Relaxed structures from a DFT study of the etch step *La + *OH + HBr(g) → *La-Br + H2O(g) (HBr turning OH into H2O) on hydroxylated hexagonal La2O3(0001), with 10.0 OH per nm²

They can include metastable forms and reference structures, such as a clean host or a free molecule. Learned potentials proposed many of the starting structures, and made any amorphous part.

A slab (BrH11La36O59), relaxed in r2SCAN+rVV10 with the first 45 atoms held:
107
Lattice="11.7859 0 0 -5.893 10.2069 0 0 0 27.5" pbc="T T F"
O 1.963 1.134 6
O 5.891 1.134 6
O 9.82 1.134 6
O -0.001 4.536 6
O 3.927 4.536 6
O 7.856 4.536 6
O -1.966 7.938 6
O 1.963 7.938 6
O 5.891 7.938 6
La -0.001 2.267 6.603
La 3.928 2.267 6.603
La 7.856 2.267 6.603
La -1.965 5.67 6.603
La 1.963 5.67 6.603
La 5.892 5.67 6.603
La -3.93 9.072 6.603
La -0.001 9.072 6.603
La 3.928 9.072 6.603
O 3.926 0 8.106
O 7.855 0 8.106
O 11.784 0 8.106
O 1.962 3.402 8.106
O 5.891 3.402 8.106
O 9.82 3.402 8.106
O -0.002 6.805 8.106
O 3.926 6.805 8.106
O 7.855 6.805 8.106
La 1.96 1.131 9.585
La 5.888 1.131 9.585
La 9.817 1.131 9.585
La -0.005 4.533 9.585
La 3.924 4.533 9.585
La 7.853 4.533 9.585
La -1.969 7.936 9.585
La 1.96 7.936 9.585
La 5.888 7.936 9.585
O -0.004 2.265 10.241
O 3.924 2.265 10.241
O 7.853 2.265 10.241
O -1.968 5.668 10.241
O 1.96 5.668 10.241
O 5.889 5.668 10.241
O -3.933 9.07 10.241
O -0.004 9.07 10.241
O 3.924 9.07 10.241
O 5.881 1.047 12.017
O 1.897 1.165 12.043
O 9.886 1.173 12.04
O 5.888 7.925 11.96
O 3.979 4.571 12.095
O 7.786 4.579 12.082
O -1.918 7.891 12.132
O 1.925 7.901 12.135
O -0.003 4.557 12.258
La 3.907 2.222 12.675
La 7.864 2.226 12.675
La -2.055 5.633 12.742
La 5.885 5.778 12.728
La -3.982 9.091 12.75
La 0 9.074 12.664
La -0.006 2.234 12.815
La 2.043 5.639 12.755
La 3.99 9.106 12.751
O 5.881 2.8 14.186
O 5.947 9.877 14.171
O 2.499 3.219 14.315
O 9.22 3.255 14.331
O -4.019 7.184 14.318
O 4.014 7.257 14.319
O 3.654 0.183 14.446
O 8.09 0.273 14.401
H 5.878 3.664 14.671
O -0.001 8.705 15.039
O 1.696 5.828 15.141
O -1.677 5.869 15.12
O 5.854 5.207 15.228
O -0.064 2.353 15.353
La 5.923 0.819 15.702
La 1.99 1.361 15.763
La 8.062 4.709 15.814
La 5.887 7.814 15.75
La 9.649 1.417 15.851
La 3.681 4.632 15.855
La -2.059 7.988 15.887
La 2.071 8.003 15.909
La -0.011 4.628 16.173
O 4.23 2.34 16.666
O 7.42 2.51 16.705
O -4.179 9.358 16.739
O 4.324 9.434 16.759
O 3.863 6.627 17.254
O 7.932 6.608 17.282
O 0.029 6.902 17.275
O -1.9 3.6 17.377
O 1.847 3.558 17.373
O 1.665 9.973 17.357
H 4.181 2.121 17.604
H 7.506 2.23 17.622
H 3.869 9.37 17.606
H -3.94 9.274 17.67
H 1.092 9.878 18.128
H 3.877 6.71 18.21
H -3.799 6.774 18.226
H -0.076 7.258 18.163
H 2.065 3.438 18.3
H 9.626 3.61 18.302
Br -1.459 9.82 18.451

A slab (BrH11La36O59), relaxed in r2SCAN+rVV10 with the first 45 atoms held:
107
Lattice="11.7859 0 0 -5.893 10.2069 0 0 0 27.5" pbc="T T F"
O 1.96 1.13 6
O 5.89 1.13 6
O 9.82 1.13 6
O 0 4.54 6
O 3.93 4.54 6
O 7.86 4.54 6
O -1.97 7.94 6
O 1.96 7.94 6
O 5.89 7.94 6
La 0 2.27 6.6
La 3.93 2.27 6.6
La 7.86 2.27 6.6
La -1.97 5.67 6.6
La 1.96 5.67 6.6
La 5.89 5.67 6.6
La -3.93 9.07 6.6
La 0 9.07 6.6
La 3.93 9.07 6.6
O 3.93 0 8.11
O 7.86 0 8.11
O 11.78 0 8.11
O 1.96 3.4 8.11
O 5.89 3.4 8.11
O 9.82 3.4 8.11
O -3.926 6.8 8.11
O 0 6.8 8.11
O 3.93 6.8 8.11
La 1.96 1.13 9.59
La 5.89 1.13 9.59
La 9.82 1.13 9.59
La 0 4.53 9.59
La 3.92 4.53 9.59
La 7.85 4.53 9.59
La -1.97 7.94 9.59
La 1.96 7.94 9.59
La 5.89 7.94 9.59
O 0 2.27 10.24
O 3.92 2.27 10.24
O 7.85 2.27 10.24
O -1.97 5.67 10.24
O 1.96 5.67 10.24
O 5.89 5.67 10.24
O -3.93 9.07 10.24
O 0 9.07 10.24
O 3.92 9.07 10.24
O 5.889 7.91 11.941
O 5.888 1.06 12.025
O 1.902 1.172 12.032
O 9.877 1.173 12.03
O 3.981 4.569 12.095
O 7.795 4.568 12.097
O -1.921 7.907 12.135
O 1.913 7.906 12.135
O -0.004 4.558 12.334
La 3.905 2.232 12.689
La 7.872 2.231 12.689
La -2.06 5.652 12.75
La 5.888 5.771 12.732
La -4.003 9.1 12.734
La -0.003 9.084 12.676
La 3.994 9.1 12.733
La -0.004 2.211 12.815
La 2.052 5.653 12.753
O 5.889 9.816 14.124
O 5.888 2.811 14.181
O 2.46 3.271 14.328
O 9.316 3.268 14.328
O -4.024 7.206 14.292
O 4.016 7.203 14.292
O 3.631 0.203 14.421
O 8.148 0.199 14.419
H 5.888 3.656 14.695
O -0.006 8.671 15.048
O -1.672 5.91 15.14
O 1.661 5.912 15.141
O 5.888 5.223 15.246
O -0.005 2.227 15.337
La 5.889 7.812 15.742
La 5.887 0.81 15.778
La 3.679 4.719 15.837
La 8.098 4.719 15.837
La -2.141 8.088 15.824
La 2.13 8.088 15.824
La 2.096 1.392 15.854
La 9.68 1.391 15.854
La -0.004 4.511 15.92
O 4.3 2.49 16.671
O 7.479 2.488 16.668
O -4.309 9.422 16.758
O 4.303 9.419 16.754
O 3.862 6.674 17.244
O 7.903 6.671 17.241
O -1.84 3.592 17.318
O 1.831 3.592 17.319
O -1.604 9.985 17.394
O 1.589 9.984 17.392
H 4.194 2.24 17.596
H 7.581 2.243 17.595
H -3.926 9.32 17.636
H 3.938 9.297 17.637
Br -0.005 6.904 18.092
H 3.745 6.742 18.195
H -3.795 6.773 18.192
H -1.194 9.594 18.173
H 1.177 9.591 18.169
H 1.836 3.746 18.267
H -1.85 3.75 18.265

A slab (BrH11La36O59), relaxed in r2SCAN+rVV10 with the first 45 atoms held:
107
Lattice="11.7859 0 0 -5.893 10.2069 0 0 0 27.5" pbc="T T F"
O 1.963 1.134 6
O 5.891 1.134 6
O 9.82 1.134 6
O -0.001 4.536 6
O 3.927 4.536 6
O 7.856 4.536 6
O -1.966 7.938 6
O 1.963 7.938 6
O 5.891 7.938 6
La -0.001 2.267 6.603
La 3.928 2.267 6.603
La 7.856 2.267 6.603
La -1.965 5.67 6.603
La 1.963 5.67 6.603
La 5.892 5.67 6.603
La -3.93 9.072 6.603
La -0.001 9.072 6.603
La 3.928 9.072 6.603
O 3.926 0 8.106
O 7.855 0 8.106
O 11.784 0 8.106
O 1.962 3.402 8.106
O 5.891 3.402 8.106
O 9.82 3.402 8.106
O -0.002 6.805 8.106
O 3.926 6.805 8.106
O 7.855 6.805 8.106
La 1.96 1.131 9.585
La 5.888 1.131 9.585
La 9.817 1.131 9.585
La -0.005 4.533 9.585
La 3.924 4.533 9.585
La 7.853 4.533 9.585
La -1.969 7.936 9.585
La 1.96 7.936 9.585
La 5.888 7.936 9.585
O -0.004 2.265 10.241
O 3.924 2.265 10.241
O 7.853 2.265 10.241
O -1.968 5.668 10.241
O 1.96 5.668 10.241
O 5.889 5.668 10.241
O -3.933 9.07 10.241
O -0.004 9.07 10.241
O 3.924 9.07 10.241
O 5.894 1.047 12.017
O 1.893 1.173 12.037
O 9.879 1.167 12.043
O 5.888 7.926 11.959
O 3.989 4.58 12.083
O 7.796 4.57 12.093
O -1.93 7.899 12.133
O 1.913 7.893 12.133
O -0.005 4.556 12.254
La 3.911 2.226 12.673
La 7.867 2.222 12.676
La 2.045 5.631 12.743
La 5.893 5.779 12.728
La -3.996 9.104 12.75
La -0.007 9.073 12.663
La 3.98 9.095 12.75
La -0.003 2.232 12.817
La -2.052 5.637 12.753
O 5.888 2.801 14.187
O 5.861 9.883 14.161
O 9.266 3.226 14.316
O 2.543 3.253 14.322
O -4.029 7.234 14.309
O 4.009 7.203 14.324
O 3.682 0.262 14.401
O 8.124 0.193 14.456
H 5.891 3.666 14.672
O 0 8.708 15.039
O -1.697 5.835 15.136
O 1.673 5.868 15.124
O 5.909 5.206 15.228
O 0.036 2.359 15.354
La 5.849 0.821 15.705
La 2.102 1.411 15.834
La 9.765 1.381 15.783
La 8.089 4.649 15.843
La 3.708 4.698 15.821
La 5.895 7.813 15.752
La -2.071 8.008 15.907
La 2.063 7.993 15.878
La -0.001 4.636 16.179
O 7.524 2.365 16.666
O 4.332 2.491 16.702
O 4.188 9.366 16.728
O -4.317 9.427 16.759
O 3.849 6.612 17.277
O 7.91 6.629 17.251
O -0.041 6.906 17.277
O -1.868 3.567 17.371
O 1.879 3.591 17.378
O -1.656 9.957 17.373
H 4.243 2.193 17.614
H 7.574 2.153 17.607
H -3.846 9.379 17.599
H 3.951 9.277 17.659
H -1.074 9.854 18.135
H 7.895 6.728 18.206
H 3.79 6.762 18.224
H 0.066 7.262 18.165
H 9.691 3.465 18.298
H 2.147 3.583 18.3
Br 1.479 9.84 18.438
